Relaxed structures: Fd-3m ZnFe2O4(110) on P21/c SrBiO3(010)

1 cell of ZnFe2O4(110) on 1 of SrBiO3(010), with [1-10] along [100]; the film is strained by +0.4% and +0.2% in the plane and −0.4% along its normal. The learned potential PET-MAD placed the film on the substrate, for up to three pairs of terminations. DFT then relaxed up to 6 Å on each side of the interface, with the rest of the substrate held and the rest of the film rigid, and the same atoms of each slab alone.

The interface (16 Bi, 32 Fe, 112 O, 16 Sr and 16 Zn atoms), relaxed in r2SCAN+rVV10:
192
Lattice="5.9366 0 0 0 8.4787 0 0 0 60.48" pbc="T T F"
O 2.196 4.132 6.51
O 2.017 0.178 6.583
O 5.594 2.022 7.168
Sr 3.011 6.359 7.181
Bi 0.302 4.194 7.257
Bi 0.252 0.072 7.565
Sr 3.162 2.161 7.556
O 0.532 6.455 7.624
O 4.297 8.163 8.411
O 4.075 4.813 8.8
O 1.095 3.921 9.274
O 0.988 0.391 9.446
O 3.486 2.247 10.147
Sr 5.824 6.309 10.123
Bi 2.941 4.277 10.425
Bi 2.954 0.021 10.471
O 2.315 6.28 10.732
Sr 0.01 2.209 10.768
O 4.687 4.677 11.612
O 4.83 7.989 11.747
O 1.862 3.75 12.198
O 1.718 0.437 12.332
O 5.32 2.019 13.247
Sr 3.046 6.366 13.192
Bi 0 0 13.502
Bi 0 4.239 13.502
Sr 2.891 2.113 13.812
O 0.617 6.46 13.758
O 4.218 8.042 14.673
O 4.075 4.729 14.807
O 1.107 0.489 15.258
O 1.25 3.802 15.392
O 3.585 2.22 16.307
Sr 5.859 6.352 16.253
Bi 2.968 0 16.563
Bi 2.968 4.239 16.563
O 2.352 6.259 16.818
Sr 0.078 2.127 16.873
O 4.687 4.677 17.733
O 4.83 7.989 17.867
O 1.862 3.75 18.318
O 1.718 0.437 18.453
Sr 3.046 6.366 19.313
O 5.32 2.019 19.368
Bi 0 0 19.623
Bi 0 4.239 19.623
Sr 2.891 2.113 19.933
O 0.617 6.46 19.878
O 4.218 8.042 20.793
O 4.075 4.729 20.927
O 1.107 0.489 21.379
O 1.25 3.802 21.513
O 3.585 2.22 22.428
Sr 5.859 6.352 22.373
Bi 2.968 0 22.683
Bi 2.968 4.239 22.683
O 2.352 6.259 22.939
Sr 0.078 2.127 22.993
O 4.687 4.677 23.854
O 4.83 7.989 23.988
O 1.862 3.75 24.439
O 1.718 0.437 24.573
O 5.324 2.026 25.442
Sr 3.037 6.358 25.396
Bi 5.934 0.016 25.743
Bi 0.03 4.235 25.772
Sr 2.905 2.107 25.968
O 0.615 6.48 26.034
O 4.197 8.023 26.848
O 4.095 4.777 27.016
O 0.983 0.494 27.594
O 1.306 3.621 27.56
O 3.608 2.186 28.446
Sr 5.648 6.536 28.491
Bi 2.906 0.052 28.696
Bi 2.992 4.164 28.688
O 2.243 6.183 28.835
Sr 5.877 2.272 29.436
O 4.69 4.58 29.869
O 1.743 4.048 30.413
O 4.712 8.261 30.369
O 1.717 8.196 30.544
Fe 1.844 5.993 30.725
Zn 4.737 5.108 31.79
Fe 0.211 8.377 31.8
O 3.392 1.845 31.904
O 0.251 1.859 31.869
O 0.383 6.28 31.856
Fe 3.291 8.423 31.868
O 3.186 6.309 31.965
Zn 1.85 2.942 32.08
Fe 4.775 2.022 33.218
O 1.766 8.24 33.218
O 4.768 8.417 33.211
O 4.756 4.03 33.421
O 1.786 4.244 33.499
Fe 1.771 6.318 33.466
Zn 1.786 0.942 34.811
O 0.192 2.106 34.794
O 3.384 2.103 34.794
Fe 0.296 4.095 34.826
Fe 3.276 4.098 34.822
O 0.379 6.131 34.833
O 3.176 6.136 34.84
Zn 4.747 7.32 34.821
O 4.751 3.951 36.213
O 1.783 4.283 36.212
Fe 4.751 1.996 36.291
Fe 1.783 6.237 36.293
O 4.751 0.042 36.372
O 1.783 8.191 36.372
O 0.217 1.83 37.767
O 3.348 1.83 37.766
Zn 1.782 3.05 37.765
Zn 4.751 5.183 37.767
O 0.38 6.403 37.766
O 3.186 6.404 37.766
Fe 0.298 8.356 37.766
Fe 3.268 8.357 37.767
O 4.752 0.044 39.16
Fe 4.751 1.998 39.241
Fe 1.783 6.236 39.239
O 1.782 8.19 39.161
O 4.751 3.952 39.32
O 1.782 4.281 39.32
Zn 1.783 0.943 40.715
O 0.218 2.164 40.714
O 3.349 2.164 40.714
Fe 0.299 4.117 40.715
Fe 3.266 4.117 40.714
O 0.38 6.07 40.714
O 3.185 6.07 40.714
Zn 4.751 7.29 40.713
O 4.751 3.951 42.109
O 1.783 4.283 42.108
Fe 4.751 1.996 42.187
Fe 1.783 6.237 42.189
O 4.751 0.042 42.268
O 1.783 8.191 42.268
O 0.217 1.83 43.662
O 3.348 1.83 43.662
Zn 1.782 3.05 43.661
Zn 4.751 5.183 43.662
O 0.38 6.403 43.662
O 3.186 6.404 43.662
Fe 0.298 8.356 43.662
Fe 3.268 8.357 43.663
O 4.752 0.044 45.056
Fe 4.751 1.998 45.137
Fe 1.783 6.236 45.135
O 1.782 8.19 45.056
O 4.751 3.952 45.216
O 1.782 4.281 45.216
Zn 1.783 0.943 46.61
O 0.218 2.164 46.61
O 3.349 2.164 46.609
Fe 0.299 4.117 46.611
Fe 3.266 4.117 46.61
O 0.38 6.07 46.61
O 3.185 6.07 46.61
Zn 4.751 7.29 46.608
O 4.751 3.951 48.004
O 1.783 4.283 48.004
Fe 4.751 1.996 48.083
Fe 1.783 6.237 48.085
O 4.751 0.042 48.163
O 1.783 8.191 48.163
O 0.208 1.864 49.504
O 3.356 1.864 49.504
Zn 1.782 3.089 49.538
Zn 4.751 5.283 49.463
O 0.445 6.366 49.542
O 3.12 6.366 49.542
Fe 0.283 8.315 49.515
Fe 3.282 8.315 49.515
O 4.751 0.018 50.848
Fe 4.75 1.986 50.882
O 1.783 8.244 50.858
O 4.751 3.971 50.953
O 1.783 4.202 51.244
Fe 1.785 6.303 51.185
Zn 1.782 1.185 52.071
O 0.224 2.2 52.338
O 3.343 2.197 52.342
Fe 0.158 4.237 52.313
Fe 3.407 4.236 52.314
O 0.329 6.079 52.404
O 3.239 6.08 52.405
Zn 4.753 7.34 52.697
Fe 4.755 1.928 53.652
O 4.75 3.83 53.705
O 4.759 0.227 54.049

The strained slab of Fd-3m ZnFe2O4(110) alone (32 Fe, 64 O and 16 Zn atoms), relaxed in r2SCAN+rVV10:
112
Lattice="5.9366 0 0 0 8.4787 0 0 0 38.4" pbc="T T F"
O 1.788 4.421 7.352
Fe 1.788 6.151 7.577
O 1.788 8.096 7.611
Zn 1.788 3.123 8.727
O 0.272 1.877 8.946
O 3.304 1.877 8.946
O 0.391 6.396 8.943
O 3.184 6.396 8.944
Fe 0.435 0.026 8.966
Fe 3.14 0.026 8.966
Zn 4.756 5.468 9.324
O 4.756 8.39 10.121
Fe 4.756 2.057 10.162
Fe 1.787 6.229 10.43
O 1.787 8.265 10.358
O 4.756 4.012 10.495
O 1.787 4.219 10.49
O 0.177 2.096 11.828
O 3.398 2.095 11.828
O 0.382 6.13 11.836
O 3.192 6.13 11.836
Zn 4.755 7.352 11.822
Zn 1.787 1.003 11.908
Fe 0.32 4.063 11.854
Fe 3.254 4.063 11.854
O 4.755 3.948 13.227
O 1.788 4.28 13.226
Fe 4.755 1.994 13.305
Fe 1.787 6.235 13.307
O 4.755 0.039 13.386
O 1.787 8.189 13.386
O 0.221 1.828 14.78
O 3.352 1.828 14.78
Zn 1.787 3.048 14.778
Zn 4.756 5.18 14.78
O 0.385 6.401 14.78
O 3.19 6.401 14.78
Fe 0.302 8.354 14.78
Fe 3.272 8.354 14.781
O 4.756 0.041 16.174
O 1.787 8.188 16.175
Fe 4.755 1.995 16.255
O 4.756 3.949 16.334
O 1.787 4.279 16.334
Fe 1.787 6.233 16.253
Zn 1.787 0.941 17.728
O 0.222 2.162 17.728
O 3.353 2.161 17.727
Fe 0.304 4.115 17.729
Fe 3.27 4.114 17.728
O 0.384 6.067 17.728
O 3.189 6.067 17.728
Zn 4.755 7.287 17.726
O 4.755 3.948 19.122
O 1.788 4.28 19.122
Fe 4.755 1.994 19.201
Fe 1.787 6.235 19.203
O 4.755 0.039 19.281
O 1.787 8.189 19.281
O 0.221 1.828 20.676
O 3.352 1.828 20.675
Zn 1.787 3.048 20.674
Zn 4.756 5.18 20.676
O 0.385 6.401 20.675
O 3.19 6.401 20.675
Fe 0.302 8.354 20.675
Fe 3.272 8.354 20.676
O 4.756 0.041 22.069
Fe 1.787 6.233 22.148
O 1.787 8.188 22.07
Fe 4.755 1.995 22.151
O 4.756 3.949 22.229
O 1.787 4.279 22.229
Zn 1.787 0.941 23.624
O 0.222 2.162 23.623
O 3.353 2.161 23.623
Fe 0.304 4.115 23.624
Fe 3.27 4.114 23.623
O 0.384 6.067 23.623
O 3.189 6.067 23.624
Zn 4.755 7.287 23.622
O 4.755 3.948 25.018
O 1.788 4.28 25.017
Fe 4.755 1.994 25.096
Fe 1.787 6.235 25.098
O 4.755 0.039 25.177
O 1.787 8.189 25.177
O 0.212 1.861 26.518
O 3.361 1.862 26.518
Zn 4.755 5.28 26.476
Fe 0.288 8.312 26.529
Fe 3.286 8.313 26.529
Zn 1.787 3.086 26.552
O 0.449 6.363 26.556
O 3.125 6.364 26.555
O 4.755 0.015 27.861
Fe 4.755 1.984 27.895
O 1.787 8.242 27.871
O 4.755 3.968 27.966
Fe 1.789 6.301 28.199
O 1.787 4.199 28.258
Zn 1.787 1.182 29.084
Fe 0.162 4.234 29.327
Fe 3.411 4.233 29.328
O 0.228 2.197 29.352
O 3.348 2.195 29.356
O 0.334 6.076 29.417
O 3.243 6.077 29.419
Zn 4.757 7.337 29.71
Fe 4.759 1.925 30.666
O 4.754 3.828 30.718
O 4.763 0.225 31.063
